Relaxed crystal structures

LiRhGeO4 (P4122), relaxed in HSE06:
{"group": "P4_122", "cell": {"a": 5.883, "c": 8.299}, "sites": [["Rh", "4a", 0, 0.2648, 0], ["Ge", "4b", 0.5, 0.2597, 0], ["Li", "4c", 0.2424, 0.2424, 0.375], ["O", "8d", 0.2645, 0.0442, -0.0075], ["O", "8d", 0.2663, 0.4854, -0.0181]]}

LiGeIrO4 (P4122), relaxed in HSE06:
{"group": "P4_122", "cell": {"a": 5.941, "c": 8.397}, "sites": [["Ir", "4a", 0, 0.2705, 0], ["Ge", "4b", 0.5, 0.2649, 0], ["Li", "4c", 0.2404, 0.2404, 0.375], ["O", "8d", 0.266, 0.052, -0.0089], ["O", "8d", 0.2685, 0.488, -0.0194]]}

ThRh2Ge2 (I4/mmm), relaxed in HSE06:
{"group": "I4/mmm", "cell": {"a": 4.139, "c": 10.442}, "sites": [["Th", "2a", 0, 0, 0], ["Rh", "4d", 0, 0.5, 0.25], ["Ge", "4e", 0, 0, 0.3778]]}

NaAlGeO4 (I-4), relaxed in HSE06:
{"group": "I-4", "cell": {"a": 5.074, "c": 7.72}, "sites": [["Al", "2a", 0, 0, 0], ["Ge", "2c", 0, 0.5, 0.25], ["Na", "2b", 0, 0, 0.5], ["O", "8g", 0.1424, 0.2556, 0.1222]]}

Cs3K3Ge4O (P63mc), relaxed in HSE06:
{"group": "P6_3mc", "cell": {"a": 10.973, "c": 7.447}, "sites": [["Cs", "6c", 0.1116, 0.8884, 0.555], ["K", "6c", 0.5346, 0.4654, 0.279], ["Ge", "6c", 0.2549, 0.7451, 0.1456], ["Ge", "2b", "1/3", "2/3", 0.4274], ["O", "2a", 0, 0, 0.3197]]}

K3Na3Ge4O (P63mc), relaxed in r2SCAN:
{"group": "P6_3mc", "cell": {"a": 10.638, "c": 6.897}, "sites": [["K", "6c", 0.4645, 0.5355, 0], ["Na", "6c", 0.0874, 0.9126, 0.3502], ["Ge", "2b", "1/3", "2/3", 0.6829], ["Ge", "6c", 0.2534, 0.7466, 0.3837], ["O", "2a", 0, 0, 0.0995]]}

K10Na8Ge16O (P1), relaxed in HSE06:
{"group": "P1", "cell": {"a": 11.74, "b": 11.409, "c": 11.03, "alpha": 66.01, "beta": 62.34, "gamma": 56.98}, "sites": [["Ge", "1a", 0.2995, 0.0945, 0.8575], ["Ge", "1a", 0.1041, 0.3366, 0.7698], ["Ge", "1a", 0.3714, 0.2807, 0.6616], ["Ge", "1a", 0.273, 0.1516, 0.6198], ["Ge", "1a", 0.6573, 0.8549, 0.2625], ["Ge", "1a", 0.8512, 0.6669, 0.3848], ["Ge", "1a", 0.6321, 0.6368, 0.4488], ["Ge", "1a", 0.8214, 0.5949, 0.2119], ["Ge", "1a", 0.86, -0.0669, 0.5896], ["Ge", "1a", 0.0704, 0.8328, 0.6741], ["Ge", "1a", 0.0857, 0.9676, 0.4111], ["Ge", "1a", 0.9197, 0.1026, 0.6148], ["Ge", "1a", 0.6241, 0.3997, 0.1089], ["Ge", "1a", 0.5006, 0.6018, 0.9343], ["Ge", "1a", 0.493, 0.3624, 1.0005], ["Ge", "1a", 0.3432, 0.5252, 0.1763], ["K", "1a", 0.6035, 0.0794, 0.8641], ["K", "1a", 0.1327, 0.6025, 0.4965], ["K", "1a", 0.4676, 0.7172, 0.2221], ["K", "1a", 0.7919, 0.4064, 0.7201], ["K", "1a", 0.7047, 0.3075, 0.4171], ["K", "1a", 0.3802, 0.5603, 0.7152], ["K", "1a", 0.1886, 0.361, 0.0138], ["K", "1a", 0.0818, 0.3236, 0.3946], ["K", "1a", 0.5864, 0.8646, 0.6315], ["K", "1a", 0.8315, 0.6355, 0.8876], ["Na", "1a", 0.9142, -0.0838, 0.2933], ["Na", "1a", 0.0716, 1.0231, 0.818], ["Na", "1a", 0.2175, 0.856, 0.045], ["Na", "1a", 0.7562, 0.0889, 1.0687], ["Na", "1a", -0.0266, 0.1786, 0.0496], ["Na", "1a", 0.3274, -0.0752, 0.4835], ["Na", "1a", 0.4652, 0.2335, 0.3462], ["Na", "1a", -0.0139, 0.773, 0.0634], ["O", "1a", -0.0134, -0.0274, 0.0557]]}

NaBa5GeBiO2 (Pnnm), relaxed in HSE06:
{"group": "Pnnm", "cell": {"a": 7.645, "b": 20.846, "c": 7.617}, "sites": [["Na", "4g", 0.063, 0.1285, 0], ["Ba", "4g", 0.0679, 0.6231, 0], ["Ba", "8h", 0.2264, 0.7651, 0.2585], ["Ba", "8h", 0.2321, 0.9866, 0.2478], ["Ge", "4g", 0.4964, 0.3772, 0], ["Bi", "4g", 0.4917, 0.1254, 0], ["O", "2a", 0, 0, 0], ["O", "2c", 0, 0.5, 0], ["O", "4g", 0.0051, 0.2532, 0]]}
